Relaxed structures from a DFT study of a 5-layer stack of WS2 in AbA BcB CaC AcA BaB stacking; sites lettered from the bottom, anions in capitals

They can include metastable forms, forms that only their symmetry keeps from distorting, and reference structures, such as a clean host or a free molecule. Many lattices were held, and may come from another functional.

A free-standing sheet (10 S and 5 W atoms), relaxed in r2SCAN+rVV10:
15
Lattice="2.7482 -1.5867 0 2.7482 1.5867 0 0 0 43" pbc="T T F"
S 0 0 7.427
W 1.832 0 8.992
S 0 0 10.557
S 1.832 0 13.685
W 3.664 0 15.249
S 1.832 0 16.814
S 3.664 0 19.932
W 0 0 21.496
S 3.664 0 23.062
S 0 0 26.187
W 3.664 0 27.753
S 0 0 29.317
S 1.832 0 32.445
W 0 0 34.01
S 1.832 0 35.574

A free-standing sheet (10 S and 5 W atoms), relaxed in rev-vdW-DF2:
15
Lattice="2.7455 -1.5851 0 2.7455 1.5851 0 0 0 43" pbc="T T F"
S 0 0 7.501
W 1.83 0 9.079
S 0 0 10.659
S 1.83 0 13.71
W 3.661 0 15.288
S 1.83 0 16.868
S 3.661 0 19.918
W 0 0 21.497
S 3.661 0 23.077
S 0 0 26.132
W 3.661 0 27.713
S 0 0 29.291
S 1.83 0 32.342
W 0 0 33.922
S 1.83 0 35.5

A free-standing sheet (10 S and 5 W atoms), relaxed in optB86b-vdW:
15
Lattice="2.7439 -1.5842 0 2.7439 1.5842 0 0 0 43" pbc="T T F"
S 0 0 7.467
W 1.829 0 9.046
S 0 0 10.626
S 1.829 0 13.692
W 3.659 0 15.271
S 1.829 0 16.852
S 3.659 0 19.917
W 0 0 21.496
S 3.659 0 23.077
S 0 0 26.15
W 3.659 0 27.73
S 0 0 29.31
S 1.829 0 32.376
W 0 0 33.956
S 1.829 0 35.535

A free-standing sheet (10 S and 5 W atoms), relaxed in LDA:
15
Lattice="2.7114 -1.5654 0 2.7114 1.5654 0 0 0 43" pbc="T T F"
S 0 0 7.789
W 1.808 0 9.354
S 0 0 10.92
S 1.808 0 13.858
W 3.615 0 15.423
S 1.808 0 16.99
S 3.615 0 19.933
W 0 0 21.499
S 3.615 0 23.066
S 0 0 26.01
W 3.615 0 27.577
S 0 0 29.143
S 1.808 0 32.08
W 0 0 33.647
S 1.808 0 35.211
